Relaxed structures: Fm-3m Cu(100) on Cmcm YGe3(010)

5 cells of Cu(100) on 2 of YGe3(010), with [031] along [101]; the film is strained by +0.2% and −2.6% in the plane and +1.6% along its normal. The learned potential PET-MAD placed the film on the substrate, for up to three pairs of terminations. DFT then relaxed up to 6 Å on each side of the interface, with the rest of the substrate held and the rest of the film rigid, and the same atoms of each slab alone.

The strained slab of Fm-3m Cu(100) alone (Cu35), relaxed in r2SCAN+rVV10:
35
Lattice="3.8862 3.9983 0 -3.8862 3.9983 0 0 0 24" pbc="T T F"
Cu 1.783 2.425 6.628
Cu -0.548 3.225 6.628
Cu -2.88 4.026 6.628
Cu 2.561 4.824 6.628
Cu 0.229 5.625 6.627
Cu 0.229 1.627 8.388
Cu -2.103 2.426 8.386
Cu 1.006 4.026 8.387
Cu -1.325 4.825 8.387
Cu -0.548 7.223 8.387
Cu 1.784 2.427 10.195
Cu -0.548 3.226 10.195
Cu -2.88 4.026 10.195
Cu 2.561 4.825 10.196
Cu 0.229 5.625 10.196
Cu 0.229 1.627 12.002
Cu -2.103 2.427 12.002
Cu 1.006 4.026 12.002
Cu -1.325 4.826 12.002
Cu -0.548 7.225 12.002
Cu 1.784 2.427 13.786
Cu -0.548 3.227 13.786
Cu -2.88 4.026 13.786
Cu 2.561 4.826 13.786
Cu 0.229 5.626 13.786
Cu 0.228 1.625 15.589
Cu -2.104 2.424 15.589
Cu 1.005 4.024 15.589
Cu -1.326 4.823 15.589
Cu -0.549 7.222 15.589
Cu 1.784 2.423 17.338
Cu -0.548 3.223 17.338
Cu -2.88 4.023 17.338
Cu 2.561 4.822 17.338
Cu 0.229 5.622 17.338

The interface (Cu35Ge24Y8), relaxed in r2SCAN+rVV10:
67
Lattice="3.8862 3.9983 0 -3.8862 3.9983 0 0 0 44.8" pbc="T T F"
Ge 0.968 1.999 6.558
Ge -0.97 3.998 6.588
Ge 2.916 3.998 6.588
Ge 0.968 5.997 6.558
Ge 0.975 2.006 9.044
Ge 0.975 6.005 9.044
Ge -0.981 3.996 9.091
Ge 2.905 3.996 9.091
Y -0.972 1.999 11.353
Y -0.972 5.997 11.353
Ge -2.915 3.998 12.316
Ge 0.972 3.998 12.316
Ge -0.972 3.998 13.913
Ge 2.915 3.998 13.913
Y 0.972 1.999 14.877
Y 0.972 5.997 14.877
Ge -2.915 3.998 17.119
Ge 0.972 3.998 17.119
Ge -0.972 1.999 17.165
Ge -0.972 5.997 17.165
Ge -0.972 1.999 19.633
Ge -2.915 3.998 19.588
Ge 0.972 3.998 19.588
Ge -0.972 5.997 19.633
Y -0.973 4.002 21.872
Y 2.915 3.995 21.867
Ge 0.96 1.999 22.816
Ge 0.983 6.002 22.82
Ge -0.969 2.014 24.485
Ge -0.975 5.983 24.458
Y -2.934 4.009 25.194
Y 0.991 3.985 25.175
Cu -0.711 2.738 27.353
Cu 1.671 1.965 27.475
Cu 2.482 4.368 27.609
Cu 0.107 5.219 27.567
Cu -2.995 3.558 27.793
Cu 0.867 3.554 29.289
Cu 0.127 1.22 29.365
Cu -1.405 4.374 29.353
Cu 1.682 5.942 29.381
Cu -0.702 6.76 29.403
Cu 1.666 1.974 31.172
Cu -0.66 2.773 31.163
Cu -2.992 3.578 31.154
Cu 2.439 4.369 31.163
Cu 0.115 5.16 31.166
Cu 0.114 1.172 32.977
Cu 0.891 3.571 32.977
Cu -1.441 4.37 32.977
Cu 1.668 5.97 32.977
Cu -0.664 6.769 32.977
Cu 1.668 1.972 34.762
Cu -0.664 2.771 34.762
Cu -2.995 3.571 34.762
Cu 2.445 4.371 34.762
Cu 0.114 5.17 34.762
Cu 0.112 1.169 36.565
Cu 0.89 3.568 36.565
Cu -1.442 4.368 36.565
Cu 1.667 5.967 36.565
Cu -0.665 6.767 36.565
Cu 1.668 1.968 38.314
Cu -0.664 2.768 38.314
Cu -2.995 3.567 38.314
Cu 2.445 4.367 38.314
Cu 0.114 5.167 38.314

The interface (Cu35Ge24Y8), relaxed in r2SCAN+rVV10:
67
Lattice="3.8862 3.9983 0 -3.8862 3.9983 0 0 0 44.8" pbc="T T F"
Y -0.974 4.001 6.895
Y 2.913 4.001 6.895
Ge 0.97 2 7.412
Ge 0.97 5.998 7.412
Ge -0.97 1.999 9.128
Ge -0.97 5.997 9.128
Y -2.914 3.997 10.113
Y 0.972 3.997 10.113
Ge 0.972 1.999 12.33
Ge 0.972 5.997 12.33
Ge -0.972 3.998 12.376
Ge 2.915 3.998 12.376
Ge 0.972 1.999 14.799
Ge -0.972 3.998 14.844
Ge 2.915 3.998 14.844
Ge 0.972 5.997 14.799
Y -0.972 1.999 17.087
Y -0.972 5.997 17.087
Ge -2.915 3.998 18.05
Ge 0.972 3.998 18.05
Ge -0.972 3.998 19.647
Ge 2.915 3.998 19.647
Y 0.972 1.999 20.61
Y 0.972 5.997 20.61
Ge -2.742 3.994 22.815
Ge 0.803 4.003 22.814
Ge -0.978 1.578 22.87
Ge -0.964 6.418 22.872
Ge 0.384 3.925 25.313
Ge -2.323 4.069 25.315
Ge -0.885 1.516 25.365
Ge -1.05 6.485 25.369
Cu 0.975 1.996 27.053
Cu 1.767 4.405 27.228
Cu 0.188 7.582 27.235
Cu -1.382 2.808 27.316
Cu -0.553 5.181 27.313
Cu -0.568 1.197 29.047
Cu 2.52 2.793 29.047
Cu 0.215 3.584 29.059
Cu -2.148 4.405 29.06
Cu 0.976 5.992 29.102
Cu 0.976 1.995 30.867
Cu -1.35 2.798 30.87
Cu 1.758 4.394 30.873
Cu -0.584 5.19 30.87
Cu 0.194 7.593 30.873
Cu -0.578 1.195 32.676
Cu 2.531 2.795 32.676
Cu 0.199 3.594 32.676
Cu -2.133 4.394 32.676
Cu 0.976 5.993 32.676
Cu 0.976 1.995 34.461
Cu -1.355 2.795 34.461
Cu 1.754 4.394 34.461
Cu -0.578 5.194 34.461
Cu 0.199 7.593 34.461
Cu -0.579 1.193 36.264
Cu 2.53 2.792 36.264
Cu 0.198 3.592 36.264
Cu -2.134 4.391 36.264
Cu 0.975 5.99 36.264
Cu 0.976 1.991 38.013
Cu -1.355 2.791 38.013
Cu 1.754 4.39 38.013
Cu -0.578 5.19 38.013
Cu 0.199 7.589 38.013
